Relaxed surfaces of LaRh3PtB (P6/mmm)

Miller indices refer to the conventional cell with roughly a = 5.5 Å, c = 7.4 Å. A slab's termination, or an adsorbate's site, needn't be the most stable one. Unless it was free, the lattice is the bulk crystal's, which may come from another functional.

A (10-10) slab with La2Pt2 beyond the crystal's formula (B4La6Pt6Rh12), relaxed in r2SCAN:
28
Lattice="5.4437 0 0 0 7.4208 0 0 0 28.2118" pbc="T T F"
Rh 0 2.3 9.409
Pt 0 5.16 9.373
La 2.722 3.689 9.469
La 2.722 7.407 9.803
Pt 0 0.016 10.857
B 0 3.705 10.92
Rh 1.365 2.234 11.741
Rh 4.079 2.234 11.741
Rh 1.365 5.189 11.75
Rh 4.078 5.189 11.75
B 2.722 3.712 12.502
Pt 2.722 0 12.639
La 0 0 14.106
Rh 2.722 2.285 14.102
La 0 3.71 14.106
Rh 2.722 5.135 14.11
Pt 2.722 0 15.573
B 2.722 3.709 15.71
Rh 1.365 2.232 16.462
Rh 4.078 2.232 16.462
Rh 1.365 5.187 16.471
Rh 4.079 5.187 16.471
B 0 3.716 17.292
Pt 0 7.405 17.355
La 2.722 0.014 18.409
La 2.722 3.731 18.743
Pt 0 2.261 18.838
Rh 0 5.12 18.802

A (10-10) slab with La4Pt2Rh2 beyond the crystal's formula (B8La12Pt10Rh26), relaxed in r2SCAN:
56
Lattice="7.4208 0 0 0 10.8875 0 0 0 28.2118" pbc="T T F"
Rh 2.318 0 9.406
Pt 5.158 0 9.374
Rh 2.254 5.444 9.415
Rh 5.149 5.444 9.411
La 3.702 2.788 9.474
La 3.702 8.099 9.474
La 7.415 2.715 9.813
La 7.415 8.173 9.813
Pt 0.023 0 10.851
B 3.709 0 10.914
B 3.705 5.444 10.885
Pt 7.415 5.444 10.862
Rh 2.241 1.367 11.735
Rh 5.189 4.085 11.744
Rh 5.189 6.803 11.744
Rh 2.241 9.52 11.735
Rh 5.19 1.365 11.751
Rh 2.225 4.087 11.751
Rh 2.225 6.801 11.751
Rh 5.19 9.522 11.751
B 3.711 2.726 12.499
B 3.711 8.161 12.499
Pt 0 2.717 12.642
Pt 0 8.171 12.642
La 0 0 14.106
La 3.71 0 14.106
Rh 2.284 2.725 14.104
Rh 5.137 2.725 14.108
La 0 5.444 14.106
La 3.71 5.444 14.106
Rh 2.284 8.163 14.104
Rh 5.137 8.163 14.108
Pt 0 2.717 15.569
Pt 0 8.171 15.569
B 3.71 2.726 15.712
B 3.71 8.161 15.712
Rh 2.231 1.365 16.461
Rh 5.18 1.367 16.476
Rh 2.232 4.085 16.468
Rh 5.196 4.087 16.461
Rh 2.232 6.803 16.468
Rh 5.196 6.801 16.461
Rh 2.231 9.522 16.461
Rh 5.18 9.52 16.476
B 3.712 0 17.298
B 3.716 5.444 17.327
Pt 7.398 0 17.361
Pt 0.006 5.444 17.35
La 0.006 2.715 18.399
La 0.006 8.173 18.399
La 3.718 2.788 18.737
La 3.718 8.099 18.737
Pt 2.263 0 18.838
Rh 5.103 0 18.806
Rh 2.272 5.444 18.801
Rh 5.167 5.444 18.797

A (10-10) slab with La2 beyond the crystal's formula (B12La14Pt12Rh36), relaxed in r2SCAN:
74
Lattice="5.4437 0 0 0 14.8416 0 0 0 29.7832" pbc="T T F"
Rh 2.722 2.229 7.875
Rh 2.722 5.192 7.875
La 0 3.71 7.952
La 0 7.634 8.339
La 0 14.628 8.339
B 2.722 3.71 9.306
Pt 2.722 7.441 9.446
Pt 2.722 14.822 9.446
B 2.722 11.131 9.561
Rh 1.38 9.691 10.095
Rh 4.063 9.691 10.095
Rh 1.38 12.571 10.095
Rh 4.063 12.571 10.095
Rh 1.371 2.244 10.186
Rh 4.073 2.244 10.186
Rh 1.371 5.177 10.186
Rh 4.073 5.177 10.186
B 0 11.131 10.823
B 0 3.71 10.946
Pt 0 0.004 11.12
Pt 0 7.417 11.12
Rh 0 9.709 12.473
La 2.722 11.131 12.539
Rh 0 12.553 12.473
La 2.722 0.002 12.631
Rh 0 2.284 12.551
La 2.722 3.71 12.576
Rh 0 5.137 12.551
La 2.722 7.419 12.631
Pt 0 0 14.055
B 0 3.71 14.141
Pt 0 7.42 14.055
B 0 11.131 14.079
Rh 1.361 2.231 14.925
Rh 4.083 2.231 14.925
Rh 1.361 5.19 14.925
Rh 4.083 5.19 14.925
Rh 1.361 9.652 14.858
Rh 4.083 9.652 14.858
Rh 1.361 12.61 14.858
Rh 4.083 12.61 14.858
B 2.722 11.131 15.642
Pt 2.722 0 15.728
B 2.722 3.71 15.704
Pt 2.722 7.421 15.728
La 0 3.71 17.244
La 0 7.423 17.153
Rh 2.722 9.705 17.232
La 0 11.131 17.207
Rh 2.722 12.558 17.232
La 0 14.84 17.153
Rh 2.722 2.289 17.31
Rh 2.722 5.132 17.31
Pt 2.722 7.424 18.663
Pt 2.722 14.838 18.663
B 2.722 11.131 18.837
B 2.722 3.71 18.96
Rh 1.351 9.665 19.597
Rh 4.093 9.665 19.597
Rh 1.351 12.598 19.597
Rh 4.093 12.598 19.597
Rh 1.342 2.271 19.688
Rh 4.102 2.271 19.688
Rh 1.342 5.15 19.688
Rh 4.102 5.15 19.688
B 0 3.71 20.222
Pt 0 0.02 20.337
Pt 0 7.401 20.337
B 0 11.131 20.477
La 2.722 0.214 21.444
La 2.722 7.207 21.444
La 2.722 11.131 21.831
Rh 0 9.65 21.908
Rh 0 12.613 21.908

A (10-10) slab with La2Rh2 beyond the crystal's formula (B4La6Pt4Rh14), relaxed in r2SCAN:
28
Lattice="5.4437 0 0 0 7.4208 0 0 0 25.0688" pbc="T T F"
Rh 2.722 2.269 7.838
Rh 2.722 5.151 7.838
La 0 3.71 7.914
La 0 0 8.249
Pt 2.722 0 9.287
B 2.722 3.71 9.3
Rh 1.363 2.232 10.172
Rh 4.081 2.232 10.172
Rh 1.363 5.188 10.172
Rh 4.081 5.188 10.172
B 0 3.71 10.928
Pt 0 0 11.073
La 2.722 0 12.534
Rh 0 2.283 12.534
La 2.722 3.71 12.534
Rh 0 5.137 12.534
Pt 0 0 13.996
B 0 3.71 14.141
Rh 1.363 2.232 14.897
Rh 4.081 2.232 14.897
Rh 1.363 5.188 14.897
Rh 4.081 5.188 14.897
Pt 2.722 0 15.782
B 2.722 3.71 15.769
La 0 0 16.819
Rh 2.722 2.269 17.231
La 0 3.71 17.155
Rh 2.722 5.151 17.231

A (10-10) slab with La4Pt2 beyond the crystal's formula (B8La12Pt10Rh24), relaxed in r2SCAN:
54
Lattice="5.4437 0 0 0 14.8416 0 0 0 28.2118" pbc="T T F"
Rh 0 2.275 9.441
Pt 0 12.6 9.351
La 2.722 3.664 9.509
Rh 0 5.179 9.463
La 2.722 11.065 9.534
La 2.722 14.822 9.816
La 2.722 7.247 9.897
Pt 0 0.022 10.934
B 0 3.718 10.907
B 0 11.19 10.899
Pt 0 7.439 10.991
Rh 1.335 9.695 11.561
Rh 4.109 9.695 11.561
Rh 1.374 12.617 11.719
Rh 4.07 12.617 11.719
Rh 1.354 2.248 11.774
Rh 4.089 2.248 11.774
Rh 1.354 5.178 11.8
Rh 4.089 5.178 11.8
B 2.722 3.714 12.536
B 2.722 11.122 12.466
Pt 2.722 0.011 12.657
Pt 2.722 7.44 12.659
Rh 2.722 9.713 14.033
La 0 0 14.106
Rh 2.722 2.296 14.135
La 0 3.713 14.147
La 0 7.421 14.106
La 0 11.128 14.064
Rh 2.722 12.546 14.076
Rh 2.722 5.129 14.178
Pt 2.722 7.402 15.553
Pt 2.722 14.831 15.555
B 2.722 3.72 15.746
B 2.722 11.127 15.675
Rh 1.354 9.664 16.412
Rh 4.089 9.664 16.412
Rh 1.354 12.593 16.437
Rh 4.089 12.593 16.437
Rh 1.374 2.225 16.492
Rh 4.07 2.225 16.492
Rh 1.335 5.147 16.65
Rh 4.109 5.147 16.65
Pt 0 7.402 17.221
B 0 3.651 17.313
B 0 11.123 17.304
Pt 0 14.82 17.277
La 2.722 7.594 18.314
La 2.722 0.019 18.395
La 2.722 3.776 18.678
Rh 0 9.662 18.749
La 2.722 11.178 18.702
Rh 0 12.567 18.77
Pt 0 2.241 18.861

A (10-10) slab with BLa3PtRh beyond the crystal's formula (B12La14Pt12Rh34), relaxed in r2SCAN:
72
Lattice="5.4437 0 0 0 14.8416 0 0 0 29.7832" pbc="T T F"
Rh 2.722 2.168 7.852
La 0 3.719 8.028
La 0 7.874 8.425
La 0 14.615 8.358
B 2.722 3.638 9.273
Pt 2.722 14.788 9.442
Pt 2.722 7.424 9.572
B 2.722 11.134 9.583
Rh 1.402 5.138 10.003
Rh 4.042 5.138 10.003
Rh 1.384 12.559 10.14
Rh 4.06 12.559 10.14
Rh 1.367 2.211 10.164
Rh 4.076 2.211 10.164
Rh 1.388 9.702 10.174
Rh 4.056 9.702 10.174
B 0 3.689 10.899
B 0 11.134 10.883
Pt 0 7.399 11.132
Pt 0 14.821 11.147
Rh 0 2.279 12.517
La 2.722 3.72 12.512
Rh 0 5.121 12.453
Rh 0 9.7 12.546
Rh 0 12.541 12.517
La 2.722 11.139 12.603
La 2.722 14.83 12.63
La 2.722 7.464 12.656
B 0 3.712 14.085
Pt 0 7.418 14.058
B 0 11.126 14.134
Pt 0 14.837 14.065
Rh 1.361 5.177 14.846
Rh 4.083 5.177 14.846
Rh 1.364 2.234 14.878
Rh 4.08 2.234 14.878
Rh 1.361 9.664 14.938
Rh 4.082 9.664 14.938
Rh 1.358 12.607 14.905
Rh 4.086 12.607 14.905
B 2.722 3.715 15.649
Pt 2.722 0.004 15.718
Pt 2.722 7.423 15.725
B 2.722 11.13 15.698
La 0 7.377 17.127
La 0 0.012 17.153
La 0 3.702 17.18
Rh 2.722 5.142 17.238
Rh 2.722 2.301 17.266
Rh 2.722 9.72 17.33
La 0 11.121 17.271
Rh 2.722 12.562 17.266
Pt 2.722 0.02 18.636
Pt 2.722 7.442 18.651
B 2.722 3.707 18.9
B 2.722 11.153 18.884
Rh 1.338 2.283 19.643
Rh 4.106 2.283 19.643
Rh 1.334 5.14 19.609
Rh 4.11 5.14 19.609
Rh 1.354 12.63 19.619
Rh 4.089 12.63 19.619
Rh 1.32 9.704 19.78
Rh 4.124 9.704 19.78
B 0 3.707 20.2
Pt 0 7.418 20.211
Pt 0 0.054 20.342
B 0 11.203 20.51
La 2.722 0.227 21.425
La 2.722 6.967 21.358
La 2.722 11.122 21.756
Rh 0 12.674 21.931

A (10-10) slab with La4 beyond the crystal's formula (B8La12Pt8Rh24), relaxed in r2SCAN:
52
Lattice="7.4208 0 0 0 10.8875 0 0 0 25.0688" pbc="T T F"
Rh 2.247 8.166 7.88
Rh 5.174 8.166 7.88
La 3.71 5.671 8.012
La 3.71 10.66 8.012
La 0 5.494 8.316
La 0 10.837 8.316
Pt 0 2.722 9.403
Pt 0 8.166 9.379
B 3.71 8.166 9.394
B 3.71 2.722 9.469
Rh 2.267 1.374 10.027
Rh 5.154 1.374 10.027
Rh 2.267 4.069 10.027
Rh 5.154 4.069 10.027
Rh 2.223 6.808 10.226
Rh 5.198 6.808 10.226
Rh 2.223 9.523 10.226
Rh 5.198 9.523 10.226
B 3.71 0.033 10.932
B 3.71 5.411 10.932
Pt 0 0.062 11.092
Pt 0 5.381 11.092
Rh 2.3 0.067 12.534
Rh 5.121 0.067 12.534
La 0 2.722 12.534
La 3.71 2.722 12.534
Rh 2.3 5.377 12.534
Rh 5.121 5.377 12.534
La 0 8.166 12.534
La 3.71 8.166 12.534
Pt 0 0.062 13.977
Pt 0 5.381 13.977
B 3.71 0.033 14.136
B 3.71 5.411 14.136
Rh 2.223 6.808 14.843
Rh 5.198 6.808 14.843
Rh 2.223 9.523 14.843
Rh 5.198 9.523 14.843
Rh 2.267 1.374 15.042
Rh 5.154 1.374 15.042
Rh 2.267 4.069 15.042
Rh 5.154 4.069 15.042
B 3.71 2.722 15.6
Pt 0 2.722 15.666
Pt 0 8.166 15.69
B 3.71 8.166 15.675
La 0 5.494 16.753
La 0 10.837 16.753
La 3.71 5.671 17.057
La 3.71 10.66 17.057
Rh 2.247 8.166 17.188
Rh 5.174 8.166 17.188

A (10-10) slab with BLa5Pt3Rh beyond the crystal's formula (B8La12Pt10Rh22), relaxed in r2SCAN:
52
Lattice="7.4208 0 0 0 10.8875 0 0 0 28.2118" pbc="T T F"
Rh 2.287 0 9.442
Pt 5.199 0 9.399
La 3.696 2.582 9.601
La 3.696 8.306 9.601
La 7.408 2.657 9.875
La 7.408 8.231 9.875
Pt 0.021 0 10.952
B 3.714 0 10.969
Pt 7.415 5.444 10.956
B 3.703 5.444 11.061
Rh 2.25 4.1 11.608
Rh 5.159 4.1 11.596
Rh 2.25 6.787 11.608
Rh 5.159 6.788 11.596
Rh 2.235 1.364 11.783
Rh 5.194 1.365 11.789
Rh 2.235 9.523 11.783
Rh 5.194 9.523 11.789
B 3.711 2.755 12.51
B 3.711 8.132 12.51
Pt 7.42 2.769 12.66
Pt 7.42 8.119 12.66
La 0 0 14.106
La 3.71 0 14.106
Rh 2.3 2.792 14.105
Rh 5.121 2.792 14.107
La 0 5.444 14.106
La 3.71 5.444 14.106
Rh 2.3 8.096 14.105
Rh 5.121 8.096 14.107
Pt 0.001 2.769 15.552
Pt 0.001 8.119 15.552
B 3.71 2.755 15.702
B 3.71 8.132 15.702
Rh 2.227 1.365 16.422
Rh 5.185 1.364 16.428
Rh 2.227 9.523 16.422
Rh 5.185 9.523 16.428
Rh 2.262 4.1 16.616
Rh 5.17 4.1 16.604
Rh 2.262 6.788 16.616
Rh 5.17 6.787 16.604
B 3.706 0 17.243
B 3.718 5.444 17.151
Pt 7.4 0 17.26
Pt 0.006 5.444 17.256
La 0.013 2.657 18.337
La 0.013 8.231 18.337
La 3.725 2.582 18.611
La 3.725 8.306 18.611
Pt 2.222 0 18.813
Rh 5.133 0 18.77

A (10-10) slab with La4Rh2 beyond the crystal's formula (B8La12Pt8Rh26), relaxed in r2SCAN:
54
Lattice="7.4208 0 0 0 10.8875 0 0 0 25.0688" pbc="T T F"
Rh 2.233 2.722 7.845
Rh 5.157 8.166 7.846
Rh 2.262 8.166 7.869
La 3.744 5.525 7.979
La 3.744 10.806 7.979
La 0.072 5.475 8.289
La 0.072 10.856 8.289
B 3.681 2.722 9.278
B 3.71 8.166 9.338
Pt 7.417 8.166 9.331
Pt 7.393 2.722 9.368
Rh 5.151 1.393 10.04
Rh 5.151 4.05 10.04
Rh 2.248 1.359 10.168
Rh 2.248 4.085 10.168
Rh 2.222 6.811 10.205
Rh 5.188 6.802 10.178
Rh 2.222 9.52 10.205
Rh 5.188 9.529 10.178
B 3.709 0.015 10.932
B 3.709 5.429 10.932
Pt 7.41 0.033 11.088
Pt 7.41 5.411 11.088
Rh 5.128 0.028 12.517
La 0 2.722 12.534
La 3.71 2.722 12.534
Rh 5.128 5.416 12.517
La 0 8.166 12.534
La 3.71 8.166 12.534
Rh 2.293 0.028 12.551
Rh 2.293 5.416 12.551
Pt 0.011 0.033 13.981
Pt 0.011 5.411 13.981
B 3.712 0.015 14.137
B 3.712 5.429 14.137
Rh 5.173 1.359 14.901
Rh 5.173 4.085 14.901
Rh 2.233 6.802 14.891
Rh 5.199 6.811 14.864
Rh 2.233 9.529 14.891
Rh 5.199 9.52 14.864
Rh 2.27 1.393 15.029
Rh 2.27 4.05 15.029
Pt 0.028 2.722 15.701
Pt 0.004 8.166 15.738
B 3.71 8.166 15.731
B 3.74 2.722 15.791
La 7.349 5.475 16.78
La 7.349 10.856 16.78
La 3.677 5.525 17.09
La 3.677 10.806 17.09
Rh 5.188 2.722 17.223
Rh 2.264 8.166 17.223
Rh 5.158 8.166 17.2

A (10-10) slab with B2La4Pt2Rh2 beyond the crystal's formula (B12La14Pt12Rh32), relaxed in r2SCAN:
70
Lattice="5.4437 0 0 0 14.8416 0 0 0 29.7832" pbc="T T F"
La 0 11.131 8.126
La 0 0.472 8.418
La 0 6.949 8.418
Pt 2.722 0.049 9.527
Pt 2.722 7.371 9.527
B 2.722 11.131 9.538
B 2.722 3.71 9.58
Rh 1.391 9.641 10.01
Rh 4.053 9.641 10.01
Rh 1.391 12.621 10.01
Rh 4.053 12.621 10.01
Rh 1.39 2.296 10.194
Rh 4.054 2.296 10.194
Rh 1.39 5.125 10.194
Rh 4.054 5.125 10.194
B 0 3.71 10.932
B 0 11.131 10.883
Pt 0 0.013 11.143
Pt 0 7.408 11.143
Rh 0 9.711 12.431
Rh 0 12.551 12.431
La 2.722 11.131 12.525
La 2.722 0.042 12.649
Rh 0 2.293 12.57
La 2.722 3.71 12.646
Rh 0 5.127 12.57
La 2.722 7.378 12.649
B 0 11.131 14.044
Pt 0 0.002 14.07
Pt 0 7.418 14.07
B 0 3.71 14.165
Rh 1.361 9.663 14.823
Rh 4.083 9.663 14.823
Rh 1.361 12.599 14.823
Rh 4.083 12.599 14.823
Rh 1.361 2.243 14.961
Rh 4.082 2.243 14.961
Rh 1.361 5.178 14.961
Rh 4.082 5.178 14.961
B 2.722 11.131 15.618
B 2.722 3.71 15.74
Pt 2.722 7.423 15.713
Pt 2.722 14.839 15.713
La 0 7.463 17.134
La 0 11.131 17.137
La 0 14.799 17.134
Rh 2.722 9.714 17.214
Rh 2.722 12.548 17.214
La 0 3.71 17.259
Rh 2.722 2.29 17.353
Rh 2.722 5.131 17.353
Pt 2.722 7.433 18.641
Pt 2.722 14.829 18.641
B 2.722 3.71 18.9
B 2.722 11.131 18.851
Rh 1.332 9.717 19.59
Rh 4.112 9.717 19.59
Rh 1.332 12.546 19.59
Rh 4.112 12.546 19.59
Rh 1.331 2.221 19.773
Rh 4.113 2.221 19.773
Rh 1.331 5.2 19.773
Rh 4.113 5.2 19.773
B 0 3.71 20.245
B 0 11.131 20.203
Pt 0 7.47 20.256
Pt 0 14.792 20.256
La 2.722 7.893 21.365
La 2.722 14.369 21.365
La 2.722 3.71 21.658

A (10-10) slab with BLaPtRh beyond the crystal's formula (B6La6Pt6Rh16), relaxed in r2SCAN:
34
Lattice="5.4437 0 0 0 7.4208 0 0 0 29.7832" pbc="T T F"
La 0 0 8.423
Pt 2.722 0 9.563
B 2.722 3.71 9.598
Rh 1.382 2.274 10.137
Rh 4.061 2.274 10.137
Rh 1.382 5.147 10.137
Rh 4.061 5.147 10.137
B 0 3.71 10.841
Pt 0 0 11.15
Rh 0 2.294 12.511
Rh 0 5.127 12.511
La 2.722 0 12.64
La 2.722 3.71 12.57
Pt 0 0 14.051
B 0 3.71 14.109
Rh 1.361 2.233 14.892
Rh 4.083 2.233 14.892
Rh 1.361 5.188 14.892
Rh 4.083 5.188 14.892
Pt 2.722 0 15.733
B 2.722 3.71 15.674
La 0 0 17.143
La 0 3.71 17.213
Rh 2.722 2.294 17.272
Rh 2.722 5.127 17.272
Pt 2.722 0 18.634
B 2.722 3.71 18.942
Rh 1.339 2.274 19.646
Rh 4.104 2.274 19.646
Rh 1.339 5.147 19.646
Rh 4.104 5.147 19.646
Pt 0 0 20.22
B 0 3.71 20.185
La 2.722 0 21.36

A (10-10) slab with BLa5PtRh beyond the crystal's formula (B12La16Pt12Rh34), relaxed in r2SCAN:
74
Lattice="7.4208 0 0 0 10.8875 0 0 0 29.7832" pbc="T T F"
Rh 2.243 8.145 7.877
La 3.792 5.692 8.073
La 3.786 10.639 8.057
La 0.104 0.006 8.365
La 0.11 5.439 8.382
B 3.695 2.727 9.44
B 3.656 8.163 9.414
Pt 7.415 2.721 9.528
Pt 7.403 8.168 9.468
Rh 2.262 1.385 10.019
Rh 5.142 1.38 9.98
Rh 2.26 4.061 10.036
Rh 5.145 4.067 10.007
Rh 5.185 6.851 10.099
Rh 5.181 9.481 10.074
Rh 2.22 6.809 10.226
Rh 2.222 9.524 10.206
B 3.696 0.03 10.921
B 3.696 5.417 10.942
Pt 7.406 0.05 11.131
Pt 7.405 5.395 11.15
Rh 2.278 0.03 12.515
Rh 5.121 0.017 12.462
Rh 2.279 5.416 12.535
Rh 5.121 5.428 12.492
La 3.716 2.722 12.555
La 3.721 8.167 12.568
La 0.008 2.723 12.679
La 0.026 8.165 12.656
B 3.709 0.012 14.095
Pt 7.418 0 14.074
B 3.709 5.432 14.119
Pt 7.417 5.445 14.098
Rh 2.254 1.363 14.913
Rh 5.167 1.359 14.87
Rh 2.251 4.076 14.927
Rh 5.167 4.08 14.899
Rh 2.251 6.806 14.9
Rh 5.17 6.804 14.883
Rh 2.254 9.53 14.884
Rh 5.17 9.534 14.856
Pt 0.003 2.722 15.71
B 3.712 2.71 15.688
Pt 0.003 8.165 15.685
B 3.711 8.178 15.664
La 7.395 5.444 17.127
La 7.413 10.886 17.104
La 3.705 0 17.228
La 3.7 5.443 17.215
Rh 5.142 8.193 17.248
Rh 2.3 2.705 17.321
Rh 5.143 2.692 17.269
Rh 2.299 8.181 17.291
Pt 0.016 8.215 18.633
Pt 0.015 2.672 18.652
B 3.725 8.193 18.841
B 3.725 2.691 18.863
Rh 5.199 4.085 19.577
Rh 5.201 6.801 19.557
Rh 2.24 4.128 19.709
Rh 2.235 6.759 19.685
Rh 5.16 9.549 19.747
Rh 2.279 1.342 19.803
Rh 5.159 1.337 19.764
Rh 2.275 9.542 19.777
Pt 0.006 0.001 20.255
Pt 0.017 5.442 20.315
B 3.726 10.882 20.343
B 3.765 5.447 20.369
La 7.317 2.716 21.418
La 7.311 8.17 21.402
La 3.635 2.97 21.726
La 3.629 7.918 21.71
Rh 5.178 5.464 21.906

A (10-10) slab with La6Pt2Rh6 beyond the crystal's formula (B10La16Pt12Rh36), relaxed in r2SCAN:
74
Lattice="7.4208 0 0 0 10.8875 0 0 0 29.7832" pbc="T T F"
Rh 2.29 8.147 7.865
Rh 5.131 8.147 7.865
La 3.71 10.876 8.139
La 3.71 5.421 8.166
La 0 5.513 8.307
La 0 10.828 8.295
Pt 0 2.725 9.321
Pt 0 8.17 9.337
B 3.71 8.156 9.362
Rh 2.215 1.419 10.108
Rh 5.206 1.419 10.108
Rh 2.211 4.025 10.135
Rh 5.209 4.025 10.135
Rh 2.217 6.803 10.205
Rh 5.204 6.803 10.205
Rh 2.22 9.525 10.184
Rh 5.201 9.525 10.184
B 3.71 0.08 10.928
B 3.71 5.37 10.957
Pt 0 0.107 11.07
Pt 0 5.341 11.088
Rh 2.269 0.029 12.502
Rh 5.152 0.029 12.502
La 3.71 2.721 12.517
Rh 2.267 5.417 12.532
Rh 5.154 5.417 12.532
La 3.71 8.165 12.54
La 0 8.157 12.61
La 0 2.727 12.665
B 3.71 0.014 14.1
Pt 0 5.449 14.104
B 3.71 5.431 14.123
Pt 0 10.879 14.064
Rh 2.238 1.361 14.892
Rh 5.183 1.361 14.892
Rh 2.244 4.079 14.922
Rh 5.177 4.079 14.922
Rh 2.248 6.805 14.892
Rh 5.173 6.805 14.892
Rh 2.244 9.531 14.861
Rh 5.177 9.531 14.861
Pt 0 2.731 15.72
B 3.71 2.708 15.683
Pt 0 8.16 15.679
B 3.71 8.178 15.66
La 0 10.882 17.118
La 3.71 5.444 17.244
La 0 5.452 17.173
La 3.71 0 17.266
Rh 2.269 2.693 17.282
Rh 5.152 2.693 17.282
Rh 2.267 8.193 17.251
Rh 5.154 8.193 17.251
Pt 0 2.615 18.713
Pt 0 8.268 18.696
B 3.71 8.24 18.826
B 3.71 2.642 18.855
Rh 2.22 4.085 19.599
Rh 5.201 4.085 19.599
Rh 2.217 6.806 19.579
Rh 5.204 6.806 19.579
Rh 2.211 9.584 19.648
Rh 5.209 9.584 19.648
Rh 2.215 1.303 19.675
Rh 5.206 1.303 19.675
Pt 0 5.44 20.446
B 3.71 5.453 20.422
Pt 0 10.884 20.463
La 0 2.782 21.488
La 0 8.097 21.476
La 3.71 2.733 21.644
La 3.71 8.188 21.617
Rh 2.29 5.462 21.918
Rh 5.131 5.462 21.918
